Relaxed structures: R-3c GaBO3(10-14) on Pbam PbZrO3(100)

3 cells of GaBO3(10-14) on 1 of PbZrO3(100), with [3-2-1-1] along [001]; the film is strained by +4.8% and −5.0% in the plane and +0.6% along its normal. The learned potential PET-MAD placed the film on the substrate, for up to three pairs of terminations. DFT then relaxed up to 6 Å on each side of the interface, with the rest of the substrate held and the rest of the film rigid, and the same atoms of each slab alone.

The interface (42 B, 42 Ga, 210 O, 28 Pb and 28 Zr atoms), relaxed in r2SCAN+rVV10:
350
Lattice="8.193 0 0 0 11.8044 0 0 0 53.76" pbc="T T F"
O 0.012 1.425 6.582
O 4.096 1.377 6.646
Zr 2.069 1.296 7.197
Zr 6.126 1.264 7.186
Pb 8.155 4.048 7.34
Pb 4.178 4.566 7.401
Pb 8.129 7.485 8.046
O 6.296 2.93 8.164
O 1.898 2.95 8.21
O 2.515 5.718 8.384
O 5.843 5.673 8.362
O 2.061 11.709 8.473
O 6.102 11.785 8.56
O 6.601 8.797 8.666
O 1.728 8.575 8.892
Pb 3.655 7.378 9.533
O 0.02 4.567 9.56
O 4.118 3.993 9.78
Zr 6.157 10.19 9.946
Zr 2.071 4.438 10.006
Zr 6.132 4.52 10.034
Zr 1.995 10.26 9.967
O 4.073 9.98 10.12
Pb 4.146 1.39 10.323
Pb 8.167 1.464 10.281
O 8.188 10.736 10.392
O 6.383 2.796 11.227
O 1.809 2.853 11.278
O 2.296 5.982 11.32
O 2.432 0.032 11.436
O 5.747 0.02 11.452
O 5.976 5.851 11.493
O 1.865 9.049 11.728
O 6.354 9.026 11.694
O 0 1.11 12.619
Pb 4.096 10.354 12.632
Pb 0 10.284 12.675
O 4.096 1.858 12.762
Zr 2.051 7.371 12.864
Zr 6.142 7.371 12.864
Zr 2.051 1.469 12.964
Zr 6.142 1.469 12.964
O 4.096 7.76 13.065
Pb 0 4.382 13.152
Pb 4.096 4.452 13.195
O 0 7.013 13.208
O 1.786 3.086 14.202
O 6.407 3.086 14.202
O 2.232 0 14.384
O 5.961 0 14.384
O 2.439 5.902 14.384
O 5.754 5.902 14.384
O 1.786 8.718 14.565
O 6.407 8.718 14.565
O 0 4.792 15.56
Pb 0 7.422 15.615
Pb 4.096 7.352 15.572
O 4.096 4.045 15.702
Zr 2.051 10.335 15.804
Zr 6.142 10.335 15.804
Zr 2.051 4.433 15.904
Zr 6.142 4.433 15.904
O 4.096 9.947 16.006
Pb 0 1.52 16.093
Pb 4.096 1.45 16.135
O 0 10.694 16.148
O 1.786 2.816 17.142
O 6.407 2.816 17.142
O 2.439 0 17.324
O 5.754 0 17.324
O 2.232 5.902 17.324
O 5.961 5.902 17.324
O 1.786 8.989 17.506
O 6.407 8.989 17.506
O 0 1.11 18.5
Pb 4.096 10.354 18.513
O 4.096 1.858 18.643
Pb 0 10.284 18.555
Zr 2.051 7.371 18.744
Zr 6.142 7.371 18.744
Zr 2.051 1.469 18.844
Zr 6.142 1.469 18.844
O 4.096 7.76 18.946
Pb 0 4.382 19.033
Pb 4.096 4.452 19.076
O 0 7.013 19.088
O 1.786 3.086 20.083
O 6.407 3.086 20.083
O 2.232 0 20.264
O 5.961 0 20.264
O 2.439 5.902 20.264
O 5.754 5.902 20.264
O 1.786 8.718 20.446
O 6.407 8.718 20.446
O 0 4.792 21.44
Pb 0 7.422 21.496
Pb 4.096 7.352 21.453
O 4.096 4.045 21.583
Zr 2.051 10.335 21.684
Zr 6.142 10.335 21.684
Zr 2.051 4.433 21.784
Zr 6.142 4.433 21.784
O 4.096 9.947 21.886
Pb 4.094 1.42 22.009
Pb 8.161 1.528 22.028
O 0.002 10.618 22.062
O 5.714 0.072 23.131
O 1.687 2.863 23.093
O 6.507 2.888 23.108
O 2.204 6.028 23.063
O 5.995 5.995 23.103
O 2.454 0.035 23.178
O 1.883 9.031 23.445
O 6.339 9.091 23.487
Pb 4.124 10.33 24.327
O 8.186 1.033 24.366
Pb 0.029 10.223 24.423
Zr 6.121 7.315 24.539
O 4.055 1.958 24.62
Zr 2.085 7.284 24.578
Zr 2.015 1.451 24.724
Zr 6.103 1.519 24.782
O 0.031 7.223 24.908
O 4.132 7.839 24.855
Pb 8.113 4.114 25.092
O 1.675 2.95 26.033
O 6.573 2.908 26.047
O 2.515 5.871 26.046
O 5.949 11.668 26.055
O 5.906 6.187 26.247
O 2.295 11.742 26.206
Pb 3.674 3.904 26.341
O 1.96 8.77 26.534
O 6.708 8.813 26.579
Pb 7.885 6.98 27.148
Pb 4.043 7.25 27.141
Zr 2.113 10.406 27.534
Zr 6.372 10.505 27.512
O 4.611 9.857 28.32
O 0.178 10.745 28.299
O 6.19 0.083 29.382
O 8.043 3.479 29.438
O 3.499 4.018 29.398
O 5.337 7.297 29.489
O 0.794 8.007 29.513
O 2.53 11.242 29.555
O 4.261 1.436 30.044
B 5.07 0.252 30.145
O 0.447 1.209 30.086
B 7.794 2.352 30.119
B 2.379 4.187 30.141
O 5.864 5.044 30.13
O 1.573 5.366 30.089
Ga 5.01 9.115 30.065
O 6.998 9.254 30.093
Ga 7.851 11.142 30.134
B 5.056 6.21 30.207
B 7.823 8.118 30.204
O 3.061 8.968 30.243
B 2.307 10.138 30.349
Ga 2.347 1.237 30.398
Ga 4.995 3.281 30.361
Ga 7.814 5.101 30.37
Ga 2.245 7.187 30.437
O 6.663 2.31 30.969
O 2.043 3.162 31.042
O 3.929 6.222 31.042
O 7.503 7.039 31.049
O 4.731 11.061 31.041
O 1.204 10.207 31.151
O 4.424 3.653 32.143
O 5.209 8.408 32.071
O 7.174 11.506 32.05
O 2.494 0.532 32.153
O 7.964 4.454 32.152
O 1.679 7.578 32.191
Ga 6.858 1.557 32.846
B 1.373 0.615 32.942
O 4.931 1.422 32.88
O 0.587 1.76 32.884
B 4.148 2.566 32.934
Ga 1.412 3.55 32.904
B 6.841 4.553 32.946
O 2.183 5.354 32.895
Ga 4.117 5.56 32.913
O 6.047 5.693 32.888
Ga 6.816 7.51 32.863
B 4.129 8.497 32.899
O 7.651 9.278 32.878
Ga 1.38 9.472 32.943
O 3.319 9.634 32.91
B 6.875 10.435 32.861
Ga 4.164 11.401 32.892
B 1.382 6.49 32.967
O 3.038 2.646 33.733
O 6.546 3.478 33.737
O 3.841 7.423 33.725
O 5.787 10.54 33.701
O 1.078 11.354 33.747
O 0.279 6.571 33.756
O 3.492 0.022 34.733
O 7.015 0.857 34.737
O 0.761 3.957 34.733
O 4.284 4.792 34.737
O 6.223 7.892 34.733
O 1.553 8.727 34.737
B 5.92 0.95 35.559
O 1.28 1.746 35.56
Ga 3.201 1.923 35.561
O 5.122 2.094 35.559
B 0.486 2.893 35.557
Ga 5.934 3.887 35.561
B 3.188 4.885 35.559
O 6.742 5.681 35.56
Ga 0.47 5.858 35.561
O 2.391 6.029 35.559
B 5.948 6.827 35.557
Ga 3.203 7.822 35.561
B 0.458 8.82 35.559
O 4.011 9.616 35.56
Ga 5.932 9.792 35.561
O 7.853 9.963 35.559
B 3.217 10.762 35.557
Ga 0.472 11.756 35.561
O 7.587 2.983 36.383
O 2.911 3.823 36.385
O 4.856 6.918 36.383
O 0.18 7.758 36.385
O 2.125 10.852 36.383
O 5.642 11.693 36.385
O 8.04 0.348 37.387
O 3.371 1.183 37.391
O 5.309 4.282 37.387
O 0.64 5.118 37.391
O 2.579 8.217 37.387
O 6.102 9.052 37.391
Ga 5.02 0.278 38.215
B 2.275 1.276 38.213
O 5.828 2.072 38.214
Ga 7.749 2.248 38.215
O 1.478 2.42 38.213
B 5.034 3.218 38.211
Ga 2.289 4.212 38.215
B 7.737 5.211 38.213
O 3.097 6.007 38.214
Ga 5.018 6.183 38.215
O 6.94 6.354 38.213
B 2.303 7.153 38.211
Ga 7.751 8.147 38.215
B 5.006 9.146 38.213
O 0.366 9.941 38.214
Ga 2.287 10.118 38.215
O 4.209 10.289 38.213
B 7.765 11.088 38.211
O 1.998 0.214 39.039
O 3.942 3.308 39.037
O 7.46 4.149 39.039
O 1.211 7.243 39.037
O 4.729 8.083 39.039
O 6.673 11.178 39.037
O 4.396 0.673 40.041
O 7.919 1.508 40.045
O 1.665 4.608 40.041
O 5.188 5.443 40.045
O 7.127 8.543 40.041
O 2.457 9.378 40.045
Ga 1.376 0.603 40.868
B 6.824 1.602 40.867
O 2.184 2.397 40.868
Ga 4.105 2.574 40.869
O 6.026 2.745 40.867
B 1.39 3.544 40.864
Ga 6.838 4.538 40.868
B 4.093 5.537 40.867
O 7.646 6.332 40.868
Ga 1.374 6.509 40.869
O 3.295 6.68 40.867
B 6.852 7.479 40.864
Ga 4.107 8.473 40.868
B 1.362 9.471 40.867
O 4.915 10.267 40.868
Ga 6.836 10.444 40.869
O 0.564 10.615 40.867
B 4.121 11.414 40.864
O 6.546 0.539 41.693
O 0.298 3.634 41.691
O 3.815 4.474 41.693
O 5.76 7.569 41.691
O 1.084 8.409 41.693
O 3.029 11.504 41.691
O 0.76 1.013 42.69
O 4.276 1.847 42.696
O 6.222 4.948 42.69
O 1.545 5.782 42.696
O 3.491 8.882 42.69
O 7.007 9.717 42.696
Ga 5.898 0.95 43.548
B 3.174 1.93 43.501
O 6.723 2.738 43.542
Ga 0.461 2.885 43.548
O 2.388 3.074 43.549
B 5.931 3.879 43.494
Ga 3.167 4.885 43.548
B 0.443 5.864 43.501
O 3.992 6.673 43.542
Ga 5.923 6.819 43.548
O 7.85 7.009 43.549
B 3.2 7.814 43.494
Ga 0.436 8.819 43.548
B 5.905 9.799 43.501
O 1.261 10.607 43.542
Ga 3.192 10.754 43.548
O 5.119 10.944 43.549
B 0.469 11.748 43.494
O 7.548 0.043 44.29
O 2.885 0.842 44.29
O 4.817 3.977 44.29
O 0.154 4.776 44.29
O 2.086 7.912 44.29
O 5.616 8.711 44.29
O 5.293 1.364 45.394
O 0.641 2.173 45.417
O 2.562 5.299 45.394
O 6.103 6.108 45.417
O 8.024 9.233 45.394
O 3.372 10.043 45.417
Ga 2.326 1.211 46.084
Ga 4.952 3.341 46.093
Ga 7.788 5.146 46.084
Ga 2.221 7.276 46.093
Ga 5.057 9.08 46.084
Ga 7.683 11.211 46.093
B 4.934 0.327 46.281
B 7.726 2.181 46.295
O 3.012 3.08 46.349
O 6.901 3.348 46.349
B 2.203 4.262 46.281
B 4.995 6.116 46.295
O 0.281 7.015 46.349
O 4.17 7.283 46.349
B 7.665 8.197 46.281
B 2.264 10.051 46.295
O 5.743 10.95 46.349
O 1.439 11.218 46.349
O 3.809 0.485 47.002
O 7.494 1.066 47.006
O 1.079 4.42 47.002
O 4.763 5.001 47.006
O 6.54 8.355 47.002
O 2.032 8.936 47.006

The strained slab of R-3c GaBO3(10-14) alone (42 B, 42 Ga and 126 O atoms), relaxed in r2SCAN+rVV10:
210
Lattice="8.193 0 0 0 11.8044 0 0 0 30.72" pbc="T T F"
O 8.005 2.933 6.583
O 3.51 3.513 6.588
O 5.279 6.869 6.582
O 0.787 7.452 6.587
O 2.547 10.8 6.58
O 6.242 11.386 6.589
O 0.407 0.648 7.243
O 4.299 0.915 7.241
O 5.873 4.583 7.244
O 1.572 4.846 7.244
O 3.14 8.518 7.241
O 7.034 8.779 7.244
B 7.773 1.815 7.286
B 2.381 3.663 7.301
B 5.048 5.751 7.285
B 7.849 7.6 7.298
B 2.314 9.684 7.285
B 5.11 11.537 7.298
Ga 2.357 0.653 7.488
Ga 4.987 2.782 7.5
Ga 7.822 4.59 7.491
Ga 2.259 6.714 7.5
Ga 5.09 8.525 7.49
Ga 7.717 10.65 7.5
O 6.666 1.821 8.167
O 2.023 2.621 8.184
O 3.941 5.756 8.167
O 7.489 6.561 8.184
O 1.206 9.689 8.166
O 4.752 10.495 8.18
O 2.502 0.015 9.289
O 4.435 3.152 9.295
O 7.967 3.954 9.293
O 1.704 7.086 9.293
O 5.234 7.887 9.291
O 7.165 11.021 9.296
O 4.929 0.916 10.035
Ga 6.856 1.108 10.029
O 0.594 1.251 10.039
Ga 1.42 3.039 10.029
O 2.198 4.851 10.033
Ga 4.126 5.043 10.029
O 6.058 5.186 10.039
Ga 6.881 6.975 10.029
O 7.659 8.787 10.036
Ga 1.394 8.977 10.028
O 3.326 9.12 10.039
Ga 4.15 10.909 10.028
B 1.388 0.112 10.086
B 4.145 2.062 10.081
B 6.851 4.048 10.089
B 1.413 5.995 10.079
B 4.12 7.981 10.088
B 6.873 9.932 10.082
O 3.041 2.147 10.884
O 6.559 2.974 10.888
O 0.308 6.078 10.882
O 3.826 6.908 10.888
O 5.768 10.015 10.885
O 1.094 10.844 10.886
O 7.022 0.353 11.885
O 0.768 3.453 11.882
O 4.291 4.288 11.885
O 6.23 7.387 11.882
O 1.56 8.223 11.885
O 3.499 11.322 11.882
B 5.926 0.446 12.708
O 1.286 1.242 12.708
Ga 3.207 1.419 12.71
O 5.129 1.59 12.707
B 0.492 2.388 12.705
Ga 5.94 3.383 12.709
B 3.195 4.381 12.708
O 6.748 5.177 12.708
Ga 0.476 5.353 12.71
O 2.398 5.524 12.707
B 5.955 6.323 12.705
Ga 3.209 7.317 12.709
B 0.464 8.316 12.708
O 4.017 9.111 12.708
Ga 5.938 9.288 12.71
O 7.86 9.459 12.707
B 3.224 10.258 12.705
Ga 0.478 11.252 12.709
O 7.593 2.479 13.532
O 2.918 3.319 13.533
O 4.862 6.413 13.532
O 0.187 7.254 13.533
O 2.131 10.348 13.532
O 5.649 11.188 13.533
O 3.377 0.679 14.539
O 5.316 3.778 14.535
O 0.646 4.613 14.539
O 2.585 7.713 14.535
O 6.108 8.548 14.539
O 8.047 11.648 14.535
B 2.282 0.772 15.362
O 5.835 1.568 15.362
Ga 7.756 1.744 15.363
O 1.484 1.915 15.361
B 5.041 2.714 15.359
Ga 2.296 3.708 15.363
B 7.744 4.707 15.362
O 3.104 5.502 15.362
Ga 5.025 5.679 15.363
O 6.946 5.85 15.361
B 2.31 6.649 15.359
Ga 7.758 7.643 15.363
B 5.013 8.641 15.362
O 0.373 9.437 15.362
Ga 2.294 9.614 15.363
O 4.215 9.785 15.361
B 7.772 10.584 15.359
Ga 5.027 11.578 15.363
O 3.949 2.804 16.186
O 7.466 3.644 16.187
O 1.218 6.739 16.186
O 4.735 7.579 16.187
O 6.68 10.674 16.186
O 2.005 11.514 16.187
O 4.403 0.169 17.189
O 7.926 1.004 17.193
O 1.672 4.104 17.189
O 5.195 4.939 17.193
O 7.134 8.039 17.189
O 2.464 8.874 17.193
Ga 1.383 0.099 18.017
B 6.83 1.097 18.015
O 2.19 1.893 18.016
Ga 4.112 2.07 18.017
O 6.033 2.241 18.015
B 1.397 3.04 18.013
Ga 6.845 4.034 18.017
B 4.099 5.032 18.015
O 7.652 5.828 18.016
Ga 1.381 6.005 18.017
O 3.302 6.176 18.015
B 6.859 6.974 18.013
Ga 4.114 7.969 18.017
B 1.368 8.967 18.015
O 4.921 9.763 18.016
Ga 6.843 9.94 18.017
O 0.571 10.111 18.015
B 4.128 10.909 18.013
O 6.553 0.035 18.841
O 0.304 3.13 18.839
O 3.822 3.97 18.841
O 5.766 7.065 18.839
O 1.091 7.905 18.841
O 3.035 11 18.839
O 0.766 0.509 19.838
O 4.282 1.343 19.844
O 6.229 4.443 19.838
O 1.552 5.278 19.844
O 3.498 8.378 19.838
O 7.013 9.212 19.844
B 3.181 1.425 20.649
B 5.937 3.374 20.642
B 0.45 5.36 20.649
B 3.206 7.309 20.642
B 5.912 9.295 20.649
B 0.475 11.244 20.642
Ga 5.905 0.446 20.696
O 6.73 2.234 20.69
Ga 0.467 2.38 20.696
O 2.395 2.57 20.697
Ga 3.174 4.38 20.696
O 3.999 6.168 20.69
Ga 5.929 6.315 20.696
O 7.857 6.505 20.697
Ga 0.443 8.315 20.696
O 1.268 10.103 20.69
Ga 3.198 10.25 20.696
O 5.126 10.44 20.697
O 2.892 0.337 21.438
O 4.824 3.473 21.438
O 0.161 4.272 21.438
O 2.093 7.408 21.438
O 5.623 8.207 21.438
O 7.555 11.343 21.438
O 5.3 0.86 22.542
O 2.569 4.795 22.542
O 8.031 8.729 22.542
O 0.648 1.669 22.566
O 6.11 5.604 22.566
O 3.379 9.538 22.566
Ga 2.333 0.707 23.232
Ga 4.958 2.837 23.241
Ga 7.795 4.641 23.232
Ga 2.228 6.772 23.241
Ga 5.064 8.576 23.232
Ga 7.689 10.706 23.241
B 7.733 1.677 23.443
B 2.21 3.758 23.429
B 5.002 5.612 23.443
B 7.672 7.693 23.429
B 2.271 9.547 23.443
B 4.941 11.627 23.429
O 3.019 2.576 23.497
O 6.908 2.844 23.497
O 0.288 6.511 23.497
O 4.177 6.779 23.497
O 5.75 10.445 23.497
O 1.446 10.714 23.497
O 7.5 0.562 24.154
O 1.085 3.916 24.15
O 4.769 4.497 24.154
O 6.547 7.851 24.15
O 2.038 8.432 24.154
O 3.816 11.785 24.15

The interface (42 B, 42 Ga, 210 O, 28 Pb and 28 Zr atoms), relaxed in r2SCAN+rVV10:
350
Lattice="8.193 0 0 0 11.8044 0 0 0 53.76" pbc="T T F"
O 0.007 1.377 6.594
O 4.104 1.502 6.649
Zr 2.041 1.475 7.187
Zr 6.163 1.473 7.187
Pb 8.182 10.057 7.271
Pb 4.089 4.586 7.461
O 2.058 3.02 8.298
O 6.141 3.011 8.307
O 6.246 11.742 8.383
O 1.964 11.758 8.399
O 2.587 5.87 8.59
O 5.597 5.867 8.59
O 1.409 8.964 8.573
O 6.775 8.955 8.574
Pb 4.096 7.162 9.737
Pb 8.192 7.52 9.672
O 4.095 3.99 9.936
O 8.192 4.584 9.931
Zr 2.071 10.354 9.946
Zr 6.12 10.352 9.948
Zr 1.996 4.463 9.975
Zr 6.194 4.461 9.974
O 4.096 9.983 10.067
Pb 8.191 1.55 10.215
Pb 4.093 1.709 10.285
O 0 10.818 10.359
O 1.896 2.721 11.204
O 6.296 2.724 11.208
O 2.292 5.879 11.459
O 5.897 5.881 11.457
O 1.703 8.872 11.475
O 6.491 8.872 11.474
O 2.407 11.7 11.52
O 5.786 11.702 11.516
O 0 1.11 12.595
Pb 4.096 10.354 12.608
O 4.096 1.858 12.738
Pb 0 10.284 12.651
Zr 2.051 7.371 12.839
Zr 6.142 7.371 12.839
Zr 2.051 1.469 12.939
Zr 6.142 1.469 12.939
O 4.096 7.76 13.041
Pb 0 4.382 13.128
Pb 4.096 4.452 13.171
O 0 7.013 13.184
O 1.786 3.086 14.178
O 6.407 3.086 14.178
O 2.232 0 14.359
O 5.961 0 14.359
O 2.439 5.902 14.359
O 5.754 5.902 14.359
O 1.786 8.718 14.541
O 6.407 8.718 14.541
O 0 4.792 15.535
Pb 4.096 7.352 15.548
Pb 0 7.422 15.591
O 4.096 4.045 15.678
Zr 2.051 10.335 15.78
Zr 6.142 10.335 15.78
Zr 2.051 4.433 15.879
Zr 6.142 4.433 15.879
O 4.096 9.947 15.981
Pb 0 1.52 16.068
Pb 4.096 1.45 16.111
O 0 10.694 16.124
O 1.786 2.816 17.118
O 6.407 2.816 17.118
O 2.439 0 17.3
O 5.754 0 17.3
O 2.232 5.902 17.3
O 5.961 5.902 17.3
O 1.786 8.989 17.481
O 6.407 8.989 17.481
O 0 1.11 18.476
Pb 0 10.284 18.531
Pb 4.096 10.354 18.488
O 4.096 1.858 18.618
Zr 2.051 7.371 18.72
Zr 6.142 7.371 18.72
Zr 2.051 1.469 18.82
Zr 6.142 1.469 18.82
O 4.096 7.76 18.921
Pb 0 4.382 19.009
Pb 4.096 4.452 19.051
O 0 7.013 19.064
O 1.786 3.086 20.058
O 6.407 3.086 20.058
O 2.232 0 20.24
O 5.961 0 20.24
O 2.439 5.902 20.24
O 5.754 5.902 20.24
O 1.786 8.718 20.422
O 6.407 8.718 20.422
O 0 4.792 21.416
Pb 4.096 7.352 21.429
Pb 0 7.422 21.471
O 4.096 4.045 21.558
Zr 2.051 10.335 21.66
Zr 6.142 10.335 21.66
Zr 2.051 4.433 21.76
Zr 6.142 4.433 21.76
Pb 4.089 1.349 21.901
O 4.096 9.947 21.862
Pb 0.001 1.463 22.047
O 0 10.604 22.021
O 5.811 0.133 23.049
O 2.362 0.131 23.062
O 1.639 2.949 23.141
O 6.541 2.936 23.122
O 2.286 5.942 23.138
O 5.938 5.941 23.154
O 1.927 9.104 23.413
O 6.281 9.121 23.436
Pb 4.096 10.082 24.317
O 8.183 0.969 24.399
Pb 0.013 10.201 24.4
O 4.086 1.879 24.478
Zr 2.022 7.343 24.619
Zr 6.198 7.352 24.63
O 4.117 7.803 24.594
Zr 2.104 1.461 24.676
Zr 6.068 1.461 24.662
O 0.014 7.364 24.728
Pb 8.183 4.268 24.858
Pb 4.124 4.652 24.857
O 6.694 2.919 25.941
O 1.427 2.883 25.99
O 2.62 5.963 26.015
O 5.607 5.969 26.017
O 2.141 0.073 26.232
O 6.079 0.058 26.228
O 2.164 8.835 26.286
O 6.096 8.837 26.385
Pb 8.153 1.672 27.153
Pb 4.111 7.214 27.163
Zr 2.046 10.333 27.441
Zr 6.217 10.374 27.485
O 0.073 10.645 27.875
O 4.097 10.325 28.363
O 1.919 9.296 29.54
O 4.714 1.419 29.613
O 1.014 2.035 29.643
O 7.444 5.349 29.609
O 3.744 5.89 29.636
O 6.433 9.877 29.696
O 2.732 0.132 30.234
Ga 3.617 10.066 30.166
O 7.069 0.368 30.292
B 3.565 1.282 30.302
O 5.509 4.013 30.278
O 1.604 4.303 30.291
B 6.322 5.186 30.328
O 0.012 7.957 30.258
O 4.37 8.143 30.293
B 0.802 9.148 30.296
B 0.779 3.151 30.356
B 3.524 7.015 30.351
B 6.256 11.023 30.424
Ga 0.823 0.318 30.504
Ga 6.168 2.169 30.544
Ga 3.555 4.235 30.548
Ga 0.728 6.084 30.521
Ga 6.281 8.132 30.583
O 3.227 2.333 31.194
O 7.86 3.131 31.215
O 5.966 6.22 31.225
O 2.388 7.049 31.173
O 0.475 10.179 31.184
O 5.165 11.017 31.257
O 2.918 9.681 32.203
O 0.965 0.987 32.302
O 5.627 1.801 32.328
O 3.702 4.928 32.325
O 0.181 5.73 32.318
O 6.437 8.863 32.327
O 3.392 0.102 33.036
Ga 2.608 7.851 33.007
O 0.677 7.967 33.046
B 2.624 10.738 33.019
B 8.053 0.893 33.111
Ga 2.613 1.895 33.052
B 5.34 2.89 33.112
O 1.796 3.691 33.062
Ga 8.058 3.84 33.068
O 6.128 4.031 33.068
B 2.582 4.84 33.12
Ga 5.344 5.835 33.072
B 8.09 6.818 33.107
O 4.531 7.63 33.06
B 5.312 8.777 33.111
Ga 8.1 9.779 33.063
O 7.26 11.559 33.066
Ga 5.312 11.712 33.074
O 7.763 1.969 33.911
O 4.233 2.802 33.908
O 2.289 5.912 33.911
O 6.979 6.737 33.905
O 5.023 9.845 33.915
O 1.529 10.65 33.863
O 5.493 0.659 34.904
O 1.969 1.494 34.9
O 0.031 4.594 34.904
O 4.7 5.429 34.9
O 2.762 8.529 34.904
O 7.431 9.364 34.9
B 4.397 0.566 35.727
Ga 7.142 1.564 35.728
B 1.694 2.558 35.724
O 6.33 3.357 35.726
Ga 4.409 3.528 35.728
O 2.488 3.705 35.727
B 7.128 4.501 35.727
Ga 1.68 5.499 35.728
B 4.425 6.493 35.724
O 0.869 7.292 35.726
Ga 7.14 7.463 35.728
O 5.219 7.64 35.727
B 1.666 8.435 35.727
Ga 4.411 9.434 35.728
B 7.156 10.428 35.724
O 3.599 11.227 35.726
Ga 1.678 11.398 35.728
O 7.95 11.575 35.727
O 4.12 1.628 36.552
O 0.602 2.468 36.55
O 6.851 5.563 36.552
O 3.333 6.403 36.55
O 1.389 9.498 36.552
O 6.064 10.338 36.55
O 1.848 0.333 37.558
O 6.518 1.169 37.554
O 4.579 4.268 37.558
O 1.056 5.103 37.554
O 7.31 8.203 37.558
O 3.787 9.038 37.554
B 0.752 0.24 38.38
Ga 3.498 1.239 38.382
B 6.243 2.233 38.377
O 2.686 3.031 38.38
Ga 0.765 3.203 38.382
O 7.037 3.379 38.381
B 3.483 4.175 38.38
Ga 6.229 5.173 38.382
B 0.781 6.168 38.377
O 5.417 6.966 38.38
Ga 3.496 7.137 38.382
O 1.575 7.314 38.381
B 6.215 8.11 38.38
Ga 0.767 9.108 38.382
B 3.512 10.102 38.377
O 8.148 10.901 38.38
Ga 6.227 11.072 38.382
O 4.306 11.249 38.381
O 0.475 1.302 39.206
O 5.151 2.142 39.204
O 3.206 5.237 39.206
O 7.881 6.077 39.204
O 5.937 9.172 39.206
O 2.42 10.012 39.204
O 6.397 0.008 40.212
O 2.873 0.843 40.208
O 0.935 3.942 40.212
O 5.604 4.778 40.208
O 3.666 7.877 40.212
O 0.142 8.713 40.208
Ga 8.046 0.913 41.035
B 2.598 1.907 41.031
O 7.235 2.706 41.034
Ga 5.313 2.877 41.036
O 3.392 3.054 41.035
B 8.032 3.849 41.034
Ga 2.584 4.848 41.035
B 5.329 5.842 41.031
O 1.773 6.641 41.034
Ga 8.044 6.812 41.036
O 6.123 6.988 41.035
B 2.57 7.784 41.034
Ga 5.315 8.783 41.035
B 8.06 9.777 41.031
O 4.504 10.575 41.034
Ga 2.582 10.746 41.036
O 0.661 10.923 41.035
B 5.301 11.719 41.034
O 5.024 0.977 41.86
O 1.506 1.817 41.858
O 7.755 4.912 41.86
O 4.237 5.752 41.858
O 2.293 8.846 41.86
O 6.968 9.686 41.858
O 7.43 0.503 42.857
O 5.484 3.604 42.863
O 1.968 4.438 42.857
O 0.022 7.539 42.863
O 4.699 8.373 42.857
O 2.753 11.474 42.863
Ga 4.376 0.567 43.715
B 7.139 1.572 43.661
O 3.596 2.377 43.716
Ga 1.669 2.567 43.715
O 7.932 2.713 43.709
B 4.382 3.521 43.668
Ga 7.107 4.501 43.715
B 1.677 5.507 43.661
O 6.327 6.312 43.716
Ga 4.4 6.501 43.715
O 2.47 6.648 43.709
B 7.113 7.456 43.668
Ga 1.645 8.436 43.715
B 4.408 9.442 43.661
O 0.865 10.246 43.716
Ga 7.131 10.436 43.715
O 5.201 10.583 43.709
B 1.651 11.391 43.668
O 1.362 0.675 44.456
O 6.026 1.474 44.457
O 4.093 4.609 44.456
O 0.564 5.408 44.457
O 6.824 8.544 44.456
O 3.295 9.343 44.457
O 3.771 0.152 45.561
O 1.85 3.278 45.584
O 6.502 4.087 45.561
O 4.581 7.213 45.584
O 1.04 8.022 45.561
O 7.312 11.148 45.584
Ga 0.803 0.305 46.251
Ga 6.16 2.11 46.259
Ga 3.534 4.24 46.251
Ga 0.698 6.045 46.259
Ga 6.265 8.175 46.251
Ga 3.429 9.98 46.259
B 3.412 1.189 46.448
B 6.143 5.124 46.448
B 0.681 9.059 46.448
O 8.11 2.103 46.516
O 4.221 2.371 46.516
B 0.741 3.27 46.462
O 2.647 6.038 46.516
O 6.952 6.306 46.516
B 3.472 7.205 46.462
O 5.378 9.972 46.516
O 1.49 10.241 46.516
B 6.203 11.139 46.462
O 5.971 0.45 47.173
O 2.287 1.031 47.169
O 0.509 4.385 47.173
O 5.018 4.966 47.169
O 3.24 8.319 47.173
O 7.749 8.901 47.169
